Relaxed structures from a DFT study of one He atom in hydrogenated amorphous silicon nitride (SiN:H) with 20% H (modelled as Si44N62H26)

They can include metastable forms, forms that only their symmetry keeps from distorting, and reference structures, such as a clean host or a free molecule. Many lattices were held, and may come from another functional. Learned potentials proposed many of the starting structures, and made any amorphous part.

A cell of the film with one added He (26 H, 1 He, 62 N and 44 Si atoms), relaxed in r2SCAN+rVV10:
133
Lattice="11.4759 -0.229 0.0506 -0.2291 11.1888 0.0693 0.0506 0.0698 11.2441" pbc="T T T"
N 0.889 3.948 0.117
Si 1.281 8.398 0.096
N 10.476 1.581 0.333
H 2.908 1.751 0.278
Si 6.817 8.445 0.339
N 8.276 9.399 0.34
N 1.133 6.751 0.519
N 5.547 9.629 0.546
H 8.764 3.972 0.718
N 2.815 8.951 0.71
H 0.193 9.157 0.719
N 9.764 4.154 0.83
N 2.564 1.895 1.225
Si 1.478 3.214 1.55
H 6.078 6.595 1.455
H 5.012 1.101 1.677
N 6.617 7.425 1.682
Si 10.352 1.209 1.977
Si 8.77 9.698 2.045
N 4.633 0.336 2.242
Si 1.237 6.251 2.15
Si 5.476 10.115 2.257
N 1.959 4.668 2.378
Si 9.874 4.872 2.393
Si 2.824 8.976 2.448
N 10.23 10.653 2.408
Si 2.918 0.747 2.478
H 9.046 1.613 2.549
N 0.188 2.382 2.512
N 8.265 5.548 2.715
N 11.067 6.125 2.721
N 9.053 8.178 2.772
N 1.799 10.409 2.789
H 4.85 6.297 2.917
Si 7.712 7.145 2.925
N 7.182 10.188 2.875
N 2.199 7.432 2.98
H 2.714 4.624 3.059
N 4.482 8.952 3.094
Si 0.128 10.419 3.454
Si 10.308 7.393 3.658
N 2.451 1.81 3.791
Si 5.131 7.448 3.806
Si 0.774 2.023 4.05
N 9.739 3.986 3.963
H 4.71 0.771 4.246
Si 8.53 5.147 4.346
N 6.772 7.335 4.421
N 11.172 8.711 4.359
H 7.3 1.678 4.528
N 0.362 0.442 4.648
Si 2.53 7.221 4.638
Si 7.414 10.599 4.601
N 6.826 0.843 4.868
N 9.487 6.518 4.901
N 9.206 -0.071 4.985
H 9.719 10.432 5.053
N 4.371 0.766 5.21
H 5.421 4.827 5.203
H 7.406 4.772 5.175
N 4.154 7.069 5.156
N 0.459 3.24 5.257
N 1.743 5.858 5.322
Si 3.049 1.723 5.381
N 2.063 8.709 5.356
Si 10.277 3.569 5.531
N 3.277 3.386 5.789
Si 1.768 4.211 5.829
Si 0.455 8.799 5.884
H 2.75 9.064 6.015
N 6.991 9.538 5.956
N 8.907 2.638 6.093
Si 7.089 7.825 6.121
Si 5.719 1.106 6.154
Si 9.201 0.972 6.349
Si 4.817 4.006 6.267
Si 0.574 0.38 6.375
Si 9.905 6.408 6.543
N 2.041 1.168 6.642
N 5.975 2.766 6.629
Si 4.324 6.789 6.835
N -0.041 7.397 6.783
N 10.317 4.73 6.89
Si 1.373 6.45 6.911
Si 7.614 3.284 7.11
H 7.496 4.747 7.139
N 8.436 7.148 7.068
N 0.337 9.975 7.077
N 10.706 0.888 7.172
N 5.781 7.548 7.343
N 5.494 -0.011 7.508
N 7.958 0.608 7.452
N 1.429 4.732 7.537
N 4.314 5.15 7.477
N 2.782 7.301 7.5
Si 6.799 10.374 7.481
H 2.261 1.468 7.587
H 8.209 7.147 8.063
Si 11.189 4.284 8.376
Si 2.982 4.781 8.545
H 4.366 1.961 8.699
N 7.961 2.899 8.759
Si 0.227 9.726 8.806
Si 10.786 1.061 8.876
N 7.173 9.446 8.898
Si 5.046 0.699 9.036
Si 5.961 8.139 8.969
Si 7.916 1.236 9.075
H 3.11 3.436 9.12
N 10.888 2.775 9.233
Si 2.809 7.628 9.164
N 0.627 0.219 9.256
N 10.125 8.957 9.371
H 7.67 3.575 9.456
H 10.079 7.942 9.505
N 9.305 0.348 9.617
N 11.243 5.403 9.589
N 4.321 8.384 9.591
N 1.435 8.664 9.601
N 2.619 5.95 9.749
H 2.786 11.063 9.782
Si 8.719 9.826 9.884
N 6.499 0.916 9.966
H 0.921 0.366 10.222
N 3.739 11.05 10.151
N 6.772 7.363 10.27
Si 1.087 5.599 10.581
H 6.402 6.473 10.597
H 6.543 0.237 10.732
Si 4.12 9.545 10.906
H 9.907 1.077 10.99
Si 10.841 3.24 10.975
He 10.688 10.456 11.345

A cell of the film with one added He (26 H, 1 He, 62 N and 44 Si atoms), relaxed in r2SCAN+rVV10:
133
Lattice="11.0636 -0.2972 -0.3035 -0.2843 11.68 0.162 -0.305 0.1654 11.3436" pbc="T T T"
N 9.342 0.931 0.162
Si 2.922 8.096 0.376
N 4.601 8.728 0.384
N 6.304 4.747 0.591
N 1.026 0.402 0.707
N 1.394 5.24 0.725
N 6.464 0.119 0.808
Si 4.862 1.002 0.914
N 10.386 3.435 0.984
Si 0.959 3.626 0.99
Si 1.731 10.703 1.012
Si 6.762 3.104 1.126
H 9.926 4.329 1.105
H 5.555 5.141 1.166
Si 10.512 8.125 1.224
H 9.159 8.662 1.424
Si 9.585 2.041 1.469
N 3.332 11.519 1.471
H 7.076 9.111 1.669
H 8.985 10.578 1.828
N 2.355 7.457 1.979
N 0.559 9.683 1.995
N 5.498 2.283 2.053
N 1.941 2.716 2.117
N 8.17 2.753 2.128
N 10.639 6.642 2.091
Si 4.94 8.766 2.112
Si 1.151 6.185 2.157
Si 1.195 1.162 2.297
N 6.457 9.42 2.435
H 7.728 5.387 2.504
Si 6.797 11.116 2.471
N 8.46 11.127 2.508
N 10.694 1.229 2.579
H 4.969 7.356 2.586
H 3.761 4.287 3.206
N 3.711 9.501 3.188
Si 3.271 11.201 3.154
N 8.387 5.22 3.269
H 7.836 8.199 3.259
Si 2.411 3.717 3.436
Si 9.508 6.499 3.441
Si 9.824 0.101 3.488
N 1.276 5.052 3.509
N 1.593 11.558 3.487
Si 2.651 8.174 3.576
Si 0.604 10.141 3.639
Si 5.831 1.741 3.698
Si 8.471 3.552 3.707
N 6.75 0.253 3.782
N 4.278 0.756 3.845
N 8.688 7.954 3.774
N 10.294 10.345 4.148
H 3.282 7.155 4.437
N 1.248 8.762 4.445
N 7.209 2.8 4.59
N 10.029 3.464 4.587
N 10.556 6.232 4.767
Si 9.143 9.222 4.814
N 9.222 0.784 4.946
N 2.369 2.752 4.872
Si 0.225 5.01 4.931
Si 3.57 1.532 5.133
Si 7.682 -0.009 5.235
H 6.906 9.419 5.232
H 4.853 3.482 5.284
N 5.02 2.477 5.378
N 7.734 9.986 5.42
Si 9.979 2.148 5.746
Si 0.312 7.916 5.667
N 10.134 8.601 6.061
Si 6.614 2.357 6.166
N 1.26 4.843 6.313
Si 1.837 3.25 6.447
H -0.086 11.543 6.467
N 3.289 0.629 6.551
N 6.858 0.632 6.651
H 2.557 11.395 6.7
H 9.024 2.45 6.846
N 0.469 2.288 6.873
N 1.379 7.509 6.898
H 1.823 9.99 6.851
He 8.138 5.936 6.965
H 6.799 3.307 7.265
N 3.265 3.181 7.472
Si 10.16 9.568 7.486
N -0.241 11.428 7.468
Si 1.563 5.977 7.565
H 7.865 9.192 7.636
Si 1.7 8.897 7.828
Si 3.526 1.506 7.987
N 3.268 5.983 8.041
Si 0.551 1.143 8.182
N 8.61 9.529 8.239
H 4.727 9.739 8.242
Si 6.32 0.063 8.33
N 5.161 1.387 8.646
Si 3.694 4.43 8.591
N 3.172 8.719 8.646
H 9.513 1.063 8.747
N 0.314 9.181 8.797
N 5.428 10.101 8.892
N 2.125 1.332 9.024
N 10.467 1.107 9.119
N 0.679 5.752 9.053
H -0.228 6.212 9.084
Si 3.651 7.171 9.23
N 5.276 4.251 9.254
H 3.145 9.429 9.391
N 7.598 0.032 9.531
N 5.293 7.152 9.792
Si 8.223 10.159 9.776
Si 5.335 2.619 9.906
N 2.675 4.212 9.94
H 7.45 5.659 9.894
H 0.143 2.953 10.218
Si 6.019 5.538 10.236
Si 2.38 2.541 10.319
Si 5.536 8.883 10.321
Si 0.037 9.417 10.43
Si 1.702 5.543 10.465
N 9.835 10.356 10.456
N 2.637 6.969 10.612
Si 10.408 0.361 10.703
H 10.573 6.839 10.743
N 7.184 9.136 10.751
N 3.976 2.127 10.934
N 6.726 2.508 10.885
N 10.369 7.814 10.924
Si 7.394 0.904 11.026
N 0.838 2.872 10.966
H 7.682 8.316 11.102
N 1.648 9.677 11.14

A cell of the film with one added He (26 H, 1 He, 62 N and 44 Si atoms), relaxed in r2SCAN+rVV10:
133
Lattice="11.0636 -0.2972 -0.3035 -0.2843 11.68 0.162 -0.305 0.1654 11.3436" pbc="T T T"
N 9.34 0.932 0.161
Si 2.921 8.096 0.376
N 4.6 8.727 0.383
N 6.305 4.747 0.589
N 1.024 0.402 0.707
N 1.392 5.241 0.725
N 6.462 0.119 0.807
Si 4.86 1.003 0.913
N 10.384 3.435 0.984
Si 0.958 3.626 0.989
Si 1.73 10.703 1.012
Si 6.76 3.104 1.125
H 9.924 4.328 1.103
H 5.557 5.143 1.165
Si 10.51 8.125 1.224
H 9.157 8.662 1.424
Si 9.583 2.041 1.468
N 3.33 11.519 1.47
H 7.073 9.111 1.67
H 8.983 10.578 1.827
N 2.353 7.457 1.979
N 0.557 9.683 1.995
N 5.496 2.284 2.052
N 1.939 2.716 2.117
N 8.168 2.752 2.126
N 10.638 6.643 2.092
Si 4.938 8.765 2.112
Si 1.149 6.185 2.156
Si 1.193 1.162 2.296
N 6.455 9.421 2.435
H 7.725 5.387 2.504
Si 6.795 11.116 2.47
N 8.458 11.126 2.507
N 10.692 1.229 2.578
H 4.967 7.356 2.586
H 3.759 4.288 3.206
N 3.709 9.501 3.188
Si 3.269 11.202 3.153
N 8.386 5.22 3.268
H 7.833 8.198 3.259
Si 2.409 3.717 3.436
Si 9.506 6.499 3.44
Si 9.822 0.1 3.487
N 1.274 5.052 3.509
N 1.592 11.557 3.487
Si 2.648 8.174 3.576
Si 0.602 10.141 3.639
Si 5.829 1.742 3.697
Si 8.47 3.552 3.705
N 6.748 0.254 3.781
N 4.276 0.757 3.844
N 8.685 7.954 3.774
N 10.292 10.344 4.148
H 3.279 7.154 4.437
N 1.245 8.761 4.445
N 7.209 2.8 4.588
N 10.028 3.463 4.585
N 10.552 6.231 4.769
Si 9.14 9.222 4.814
N 9.22 0.784 4.945
N 2.368 2.752 4.871
Si 0.223 5.009 4.931
Si 3.568 1.533 5.132
Si 7.68 -0.009 5.234
H 6.903 9.419 5.233
H 4.852 3.483 5.281
N 5.019 2.478 5.375
N 7.732 9.986 5.419
Si 9.977 2.147 5.745
Si 0.308 7.915 5.667
He 5.974 5.993 5.84
N 10.13 8.599 6.061
Si 6.613 2.358 6.165
N 1.259 4.842 6.313
Si 1.835 3.25 6.446
H -0.089 11.542 6.467
N 3.288 0.629 6.55
N 6.856 0.632 6.65
H 2.56 11.393 6.698
H 9.022 2.449 6.844
N 0.467 2.286 6.872
N 1.376 7.509 6.897
H 1.82 9.99 6.851
H 6.798 3.31 7.262
N 3.264 3.181 7.471
Si 10.158 9.567 7.486
N -0.245 11.427 7.468
Si 1.562 5.977 7.565
H 7.862 9.187 7.639
Si 1.698 8.897 7.827
Si 3.524 1.505 7.986
N 3.267 5.983 8.04
Si 0.549 1.142 8.182
N 8.608 9.527 8.24
H 4.727 9.738 8.24
Si 6.318 0.063 8.329
N 5.159 1.387 8.645
Si 3.691 4.429 8.589
N 3.171 8.719 8.644
H 9.511 1.063 8.746
N 0.312 9.179 8.796
N 5.426 10.101 8.891
N 2.123 1.331 9.023
N 10.465 1.107 9.118
N 0.676 5.754 9.053
H -0.22 6.237 9.086
Si 3.65 7.171 9.229
N 5.273 4.251 9.253
H 3.148 9.431 9.387
N 7.596 0.031 9.53
N 5.292 7.152 9.791
Si 8.222 10.159 9.777
Si 5.333 2.619 9.906
N 2.67 4.211 9.937
H 7.448 5.658 9.888
H 0.141 2.955 10.217
Si 6.018 5.538 10.234
Si 2.377 2.54 10.317
Si 5.534 8.883 10.321
Si 0.035 9.417 10.43
Si 1.699 5.544 10.464
N 9.834 10.357 10.455
N 2.636 6.969 10.611
Si 10.406 0.362 10.702
H 10.568 6.838 10.743
N 7.182 9.136 10.752
N 3.974 2.128 10.933
N 6.723 2.508 10.884
N 10.368 7.814 10.924
Si 7.393 0.904 11.025
N 0.835 2.871 10.966
H 7.68 8.317 11.104
N 1.646 9.677 11.14

A cell of the film with one added He (26 H, 1 He, 62 N and 44 Si atoms), relaxed in r2SCAN+rVV10:
133
Lattice="11.0636 -0.2972 -0.3035 -0.2843 11.68 0.162 -0.305 0.1654 11.3436" pbc="T T T"
N 9.331 0.939 0.159
Si 2.911 8.101 0.374
N 4.59 8.733 0.382
N 6.295 4.754 0.587
N 1.016 0.407 0.705
N 1.382 5.246 0.722
N 6.452 0.125 0.805
Si 4.85 1.009 0.912
N 10.376 3.442 0.987
Si 0.948 3.632 0.988
Si 1.72 10.708 1.01
Si 6.75 3.11 1.124
H 9.914 4.335 1.099
H 5.548 5.151 1.164
Si 10.501 8.131 1.223
H 9.148 8.669 1.422
Si 9.574 2.047 1.467
N 3.321 11.525 1.469
H 7.064 9.118 1.666
H 8.973 10.585 1.824
N 2.344 7.461 1.977
N 0.548 9.688 1.994
N 5.486 2.289 2.051
N 1.93 2.722 2.115
N 8.158 2.759 2.125
N 10.627 6.648 2.09
Si 4.928 8.771 2.111
Si 1.139 6.191 2.154
Si 1.184 1.167 2.295
N 6.446 9.427 2.433
H 7.716 5.393 2.502
Si 6.785 11.122 2.469
N 8.448 11.133 2.505
N 10.683 1.234 2.577
H 4.958 7.362 2.584
H 3.75 4.293 3.204
N 3.7 9.506 3.186
Si 3.26 11.207 3.152
N 8.375 5.226 3.267
H 7.825 8.205 3.256
Si 2.4 3.723 3.434
Si 9.496 6.505 3.439
Si 9.813 0.106 3.485
N 1.265 5.058 3.507
N 1.582 11.563 3.486
Si 2.639 8.179 3.574
Si 0.592 10.146 3.637
Si 5.819 1.748 3.696
Si 8.46 3.558 3.704
N 6.738 0.26 3.78
N 4.267 0.762 3.843
N 8.676 7.96 3.771
N 10.282 10.35 4.146
H 3.271 7.16 4.435
N 1.236 8.767 4.443
N 7.199 2.806 4.587
N 10.018 3.469 4.583
N 10.542 6.237 4.767
Si 9.13 9.228 4.812
N 9.211 0.789 4.943
N 2.358 2.758 4.869
Si 0.213 5.015 4.929
Si 3.559 1.538 5.13
Si 7.671 -0.004 5.233
H 6.894 9.424 5.233
H 4.843 3.488 5.28
N 5.01 2.483 5.374
N 7.722 9.992 5.418
Si 9.967 2.153 5.743
Si 0.299 7.92 5.665
N 10.12 8.604 6.059
Si 6.603 2.363 6.163
N 1.249 4.848 6.311
Si 1.825 3.255 6.444
N 3.279 0.634 6.548
H -0.097 11.546 6.464
N 6.847 0.638 6.649
He 6.963 6.543 6.612
H 2.552 11.398 6.696
H 9.013 2.455 6.843
H 1.81 9.996 6.849
N 0.458 2.292 6.869
N 1.366 7.515 6.896
H 6.788 3.316 7.261
N 3.255 3.186 7.468
Si 10.147 9.572 7.484
N -0.254 11.432 7.465
Si 1.552 5.983 7.563
H 7.853 9.19 7.639
Si 1.688 8.903 7.826
Si 3.514 1.511 7.984
N 3.258 5.989 8.037
Si 0.539 1.148 8.179
N 8.598 9.533 8.239
H 4.716 9.744 8.24
Si 6.308 0.069 8.328
N 5.149 1.393 8.645
Si 3.681 4.435 8.587
N 3.16 8.725 8.644
H 9.5 1.064 8.743
N 0.301 9.185 8.795
N 5.416 10.107 8.89
N 2.113 1.337 9.021
N 10.454 1.112 9.114
N 0.666 5.763 9.051
H -0.222 6.26 9.085
Si 3.641 7.176 9.227
N 5.261 4.257 9.253
H 3.133 9.434 9.389
N 7.586 0.038 9.529
N 5.282 7.158 9.789
Si 8.212 10.166 9.775
Si 5.322 2.624 9.905
N 2.656 4.216 9.932
H 7.437 5.663 9.884
H 0.134 2.975 10.213
Si 6.007 5.544 10.233
Si 2.365 2.545 10.315
Si 5.525 8.889 10.319
Si 0.025 9.424 10.429
Si 1.689 5.551 10.461
N 9.825 10.364 10.454
N 2.627 6.974 10.61
Si 10.398 0.37 10.7
H 10.557 6.844 10.742
N 7.173 9.142 10.75
N 3.962 2.134 10.932
N 6.713 2.514 10.883
N 10.357 7.82 10.922
Si 7.383 0.911 11.023
N 0.822 2.874 10.965
H 7.67 8.322 11.101
N 1.637 9.682 11.137

A cell of the film with one added He (26 H, 1 He, 62 N and 44 Si atoms), relaxed in r2SCAN+rVV10:
133
Lattice="11.0636 -0.2972 -0.3035 -0.2843 11.68 0.162 -0.305 0.1654 11.3436" pbc="T T T"
N 9.342 0.933 0.16
Si 2.921 8.095 0.378
N 4.599 8.728 0.385
N 6.301 4.746 0.594
N 1.026 0.401 0.708
N 1.393 5.24 0.726
N 6.463 0.117 0.807
Si 4.861 1.001 0.914
N 10.387 3.435 0.989
Si 0.959 3.625 0.991
Si 1.731 10.701 1.013
Si 6.76 3.103 1.128
H 9.925 4.328 1.103
H 5.551 5.138 1.171
Si 10.511 8.123 1.225
H 9.158 8.66 1.424
Si 9.585 2.04 1.469
N 3.331 11.518 1.472
H 7.073 9.109 1.669
H 8.983 10.575 1.826
N 2.353 7.456 1.981
N 0.558 9.681 1.996
N 5.496 2.281 2.054
N 1.94 2.715 2.118
N 8.169 2.752 2.127
N 10.638 6.641 2.093
Si 4.938 8.765 2.114
Si 1.15 6.184 2.158
Si 1.194 1.161 2.297
N 6.456 9.419 2.435
H 7.723 5.386 2.508
Si 6.796 11.114 2.47
N 8.459 11.125 2.506
N 10.693 1.227 2.578
H 4.968 7.355 2.587
H 3.76 4.286 3.206
N 3.71 9.5 3.189
Si 3.27 11.2 3.155
N 8.384 5.219 3.272
H 7.834 8.198 3.259
Si 2.41 3.716 3.437
Si 9.506 6.497 3.442
Si 9.823 0.098 3.486
N 1.276 5.051 3.51
N 1.592 11.556 3.488
Si 2.649 8.172 3.578
Si 0.603 10.139 3.639
Si 5.831 1.739 3.698
Si 8.471 3.55 3.707
N 6.749 0.252 3.781
N 4.277 0.755 3.846
N 8.686 7.953 3.774
N 10.292 10.342 4.148
H 3.281 7.153 4.439
N 1.246 8.76 4.446
N 7.21 2.797 4.589
N 10.029 3.461 4.586
N 10.552 6.23 4.77
Si 9.141 9.221 4.814
N 9.222 0.782 4.944
N 2.369 2.752 4.873
Si 0.224 5.008 4.933
Si 3.57 1.533 5.133
Si 7.682 -0.011 5.235
H 6.905 9.416 5.237
H 4.858 3.483 5.278
N 5.021 2.477 5.377
N 7.733 9.985 5.42
Si 9.979 2.144 5.744
Si 0.309 7.914 5.668
N 10.131 8.598 6.062
Si 6.615 2.356 6.166
N 1.26 4.842 6.314
Si 1.837 3.25 6.447
H -0.085 11.54 6.464
N 3.291 0.629 6.552
N 6.858 0.631 6.651
H 2.563 11.393 6.7
H 9.023 2.442 6.842
N 0.469 2.286 6.873
N 1.377 7.509 6.898
H 1.821 9.99 6.851
H 6.803 3.309 7.263
N 3.266 3.181 7.472
Si 10.158 9.567 7.486
N -0.242 11.426 7.465
Si 1.564 5.977 7.566
H 7.863 9.19 7.639
Si 1.698 8.898 7.828
Si 3.527 1.506 7.987
N 3.269 5.984 8.041
Si 0.553 1.139 8.181
N 8.609 9.529 8.241
H 4.723 9.741 8.244
Si 6.319 0.063 8.33
N 5.162 1.389 8.646
Si 3.694 4.43 8.591
N 3.17 8.72 8.647
H 9.515 1.06 8.748
N 0.312 9.181 8.797
N 5.425 10.103 8.894
N 2.126 1.331 9.024
N 10.47 1.099 9.119
He 9.083 3.831 9.138
N 0.68 5.754 9.054
H -0.22 6.228 9.087
Si 3.649 7.172 9.231
N 5.275 4.253 9.257
H 3.141 9.429 9.393
N 7.598 0.032 9.531
N 5.29 7.154 9.793
Si 8.222 10.159 9.778
Si 5.334 2.62 9.908
N 2.673 4.211 9.939
H 7.444 5.672 9.901
H 0.142 2.95 10.218
Si 6.015 5.541 10.241
Si 2.379 2.54 10.318
Si 5.533 8.885 10.323
Si 0.036 9.416 10.431
Si 1.701 5.543 10.465
N 9.833 10.353 10.46
N 2.636 6.969 10.614
Si 10.408 0.358 10.704
H 10.573 6.836 10.745
N 7.182 9.136 10.752
N 3.975 2.127 10.934
N 6.724 2.508 10.887
N 10.369 7.811 10.925
Si 7.394 0.904 11.026
N 0.836 2.871 10.967
H 7.679 8.315 11.102
N 1.647 9.675 11.141

A cell of the film with one added He (26 H, 1 He, 62 N and 44 Si atoms), relaxed in r2SCAN+rVV10:
133
Lattice="11.0636 -0.2972 -0.3035 -0.2843 11.68 0.162 -0.305 0.1654 11.3436" pbc="T T T"
N 9.342 0.936 0.133
Si 2.923 8.098 0.348
N 4.602 8.73 0.356
N 6.305 4.751 0.561
N 1.026 0.405 0.679
N 1.394 5.243 0.697
N 6.464 0.122 0.779
Si 4.861 1.006 0.886
N 10.387 3.439 0.959
Si 0.96 3.629 0.962
Si 1.732 10.705 0.984
Si 6.761 3.107 1.097
H 9.926 4.333 1.07
H 5.553 5.142 1.135
Si 10.512 8.128 1.197
Si 9.585 2.045 1.441
H 9.159 8.666 1.396
N 3.332 11.523 1.443
H 7.075 9.114 1.642
H 8.984 10.58 1.799
N 5.497 2.287 2.025
N 2.354 7.459 1.951
N 0.559 9.685 1.968
N 1.941 2.719 2.089
N 8.169 2.756 2.099
Si 1.151 6.188 2.129
N 10.639 6.645 2.064
Si 4.939 8.768 2.085
Si 1.195 1.165 2.269
N 6.457 9.424 2.407
Si 6.797 11.119 2.443
H 7.729 5.389 2.472
N 8.46 11.13 2.479
N 10.694 1.232 2.55
H 4.969 7.359 2.559
Si 3.271 11.205 3.126
H 3.761 4.29 3.179
N 8.386 5.223 3.24
H 7.833 8.2 3.233
N 3.711 9.504 3.159
Si 2.411 3.72 3.408
Si 9.507 6.502 3.413
Si 9.824 0.103 3.459
N 1.276 5.055 3.481
Si 2.65 8.176 3.548
N 1.593 11.56 3.46
Si 0.604 10.144 3.611
Si 5.831 1.745 3.669
Si 8.471 3.555 3.678
N 8.687 7.957 3.745
N 6.749 0.257 3.753
N 4.278 0.76 3.817
N 10.293 10.347 4.12
H 3.282 7.157 4.41
N 1.247 8.764 4.417
N 7.21 2.804 4.561
N 10.029 3.466 4.557
N 10.553 6.234 4.741
N 2.369 2.755 4.843
Si 9.142 9.225 4.786
N 9.222 0.786 4.917
Si 0.224 5.012 4.904
Si 3.57 1.536 5.104
Si 7.682 -0.006 5.207
H 6.905 9.422 5.205
N 5.021 2.481 5.349
H 4.854 3.486 5.256
N 7.733 9.989 5.391
Si 0.31 7.918 5.639
Si 9.979 2.15 5.717
N 10.132 8.602 6.033
Si 6.614 2.36 6.138
N 1.26 4.845 6.285
Si 1.836 3.253 6.418
He 6.542 6.191 6.386
H -0.085 11.545 6.438
N 3.29 0.632 6.522
N 6.858 0.635 6.623
H 2.562 11.396 6.67
N 0.469 2.289 6.843
H 9.024 2.452 6.817
H 1.822 9.992 6.823
N 1.377 7.512 6.87
H 6.801 3.311 7.236
N 3.265 3.183 7.442
N -0.242 11.43 7.439
Si 1.563 5.98 7.537
Si 10.159 9.571 7.458
H 7.864 9.192 7.61
Si 1.699 8.9 7.8
Si 3.526 1.508 7.958
N 3.269 5.986 8.011
Si 0.551 1.145 8.153
N 8.609 9.532 8.211
H 4.728 9.741 8.213
Si 6.32 0.066 8.301
N 5.161 1.39 8.618
Si 3.693 4.432 8.561
N 3.172 8.722 8.618
H 9.513 1.064 8.718
N 0.313 9.183 8.769
N 5.428 10.104 8.863
N 2.125 1.334 8.995
N 0.678 5.758 9.025
N 10.467 1.109 9.089
H -0.216 6.245 9.059
N 5.273 4.254 9.226
Si 3.652 7.174 9.201
H 3.145 9.432 9.363
N 7.598 0.035 9.502
Si 8.223 10.163 9.749
N 5.293 7.155 9.763
Si 5.334 2.622 9.878
N 2.671 4.214 9.908
H 7.449 5.66 9.86
H 0.144 2.964 10.189
Si 6.019 5.541 10.207
Si 2.378 2.543 10.289
Si 5.536 8.886 10.293
Si 1.701 5.547 10.436
Si 0.037 9.421 10.402
N 9.835 10.36 10.428
N 2.638 6.972 10.583
Si 10.409 0.366 10.674
H 10.572 6.842 10.716
N 7.184 9.139 10.723
N 3.975 2.131 10.905
N 6.725 2.511 10.856
N 0.836 2.873 10.938
N 10.369 7.817 10.896
Si 7.394 0.907 10.997
H 7.682 8.319 11.075
N 1.648 9.68 11.112

A cell of the film with one added He (26 H, 1 He, 62 N and 44 Si atoms), relaxed in r2SCAN+rVV10:
133
Lattice="11.0636 -0.2972 -0.3035 -0.2843 11.68 0.162 -0.305 0.1654 11.3436" pbc="T T T"
N 9.336 0.926 0.17
Si 2.918 8.091 0.387
N 4.599 8.723 0.394
N 6.27 4.718 0.593
N 1.021 0.399 0.716
N 1.387 5.238 0.736
N 6.459 0.115 0.815
Si 4.855 0.996 0.923
N 10.377 3.431 0.989
Si 0.951 3.623 0.999
Si 1.727 10.7 1.02
Si 6.75 3.092 1.135
H 9.921 4.324 1.125
H 5.526 5.115 1.172
Si 10.509 8.127 1.236
He 7.345 7.034 1.362
H 9.164 8.681 1.437
Si 9.578 2.037 1.477
N 3.325 11.514 1.482
H 7.063 9.131 1.667
H 8.976 10.58 1.837
N 2.348 7.454 1.989
N 0.562 9.68 2.006
N 5.49 2.272 2.065
N 1.934 2.714 2.127
N 8.162 2.748 2.137
N 10.631 6.642 2.102
Si 4.933 8.767 2.124
Si 1.143 6.183 2.167
Si 1.189 1.159 2.307
N 6.451 9.425 2.443
H 7.716 5.364 2.527
Si 6.79 11.118 2.482
N 8.453 11.129 2.518
N 10.687 1.227 2.588
H 4.961 7.359 2.601
H 3.753 4.286 3.217
N 3.704 9.499 3.2
Si 3.264 11.199 3.165
N 8.382 5.211 3.285
H 7.831 8.205 3.268
Si 2.403 3.715 3.446
Si 9.819 0.098 3.498
N 1.267 5.049 3.519
Si 9.5 6.495 3.452
N 1.587 11.557 3.5
Si 2.645 8.171 3.586
Si 0.6 10.139 3.65
Si 5.822 1.737 3.71
Si 8.467 3.543 3.719
N 6.743 0.251 3.794
N 8.68 7.951 3.784
N 4.271 0.751 3.857
N 10.287 10.34 4.155
H 3.276 7.151 4.447
N 1.241 8.758 4.455
N 7.204 2.795 4.6
N 10.024 3.457 4.597
N 10.546 6.228 4.779
Si 9.137 9.219 4.824
N 2.362 2.749 4.881
Si 0.217 5.006 4.942
N 9.217 0.78 4.957
Si 3.562 1.529 5.143
Si 7.677 -0.013 5.245
H 6.9 9.415 5.243
H 4.847 3.479 5.293
N 5.013 2.474 5.387
N 7.728 9.982 5.429
Si 0.305 7.911 5.677
Si 9.973 2.143 5.758
N 10.128 8.596 6.07
Si 6.607 2.353 6.176
N 1.254 4.839 6.323
Si 1.83 3.247 6.456
H -0.086 11.541 6.478
N 3.281 0.626 6.561
N 6.851 0.628 6.66
H 2.555 11.389 6.708
N 0.463 2.283 6.883
H 9.018 2.444 6.857
N 1.373 7.505 6.907
H 1.818 9.985 6.862
H 6.794 3.305 7.273
N 3.258 3.177 7.481
Si 10.156 9.565 7.494
N -0.243 11.424 7.479
Si 1.558 5.973 7.576
H 7.861 9.189 7.642
Si 1.695 8.892 7.838
Si 3.519 1.502 7.997
N 3.263 5.979 8.05
Si 0.546 1.14 8.193
N 8.605 9.529 8.243
Si 6.312 0.06 8.337
H 4.716 9.74 8.252
Si 3.688 4.425 8.598
N 5.154 1.383 8.654
N 3.166 8.714 8.657
H 9.507 1.07 8.758
N 0.308 9.174 8.806
N 5.42 10.099 8.9
N 2.119 1.329 9.035
N 10.462 1.107 9.129
N 0.674 5.75 9.064
H -0.226 6.223 9.097
Si 3.646 7.166 9.241
N 5.271 4.244 9.257
H 3.137 9.423 9.403
N 7.593 0.032 9.535
N 5.289 7.146 9.803
Si 8.219 10.163 9.778
Si 5.329 2.613 9.915
N 2.671 4.209 9.949
H 7.44 5.652 9.919
H 0.135 2.942 10.228
Si 6.006 5.526 10.248
Si 2.375 2.538 10.329
Si 5.533 8.88 10.327
Si 0.031 9.414 10.439
Si 1.696 5.539 10.475
N 9.831 10.355 10.46
N 2.633 6.964 10.623
Si 10.403 0.358 10.712
H 10.567 6.838 10.759
N 7.183 9.139 10.751
N 3.971 2.121 10.943
N 6.72 2.501 10.892
N 10.36 7.813 10.935
Si 7.389 0.9 11.032
N 0.833 2.871 10.976
H 7.692 8.321 11.082
N 1.643 9.672 11.148
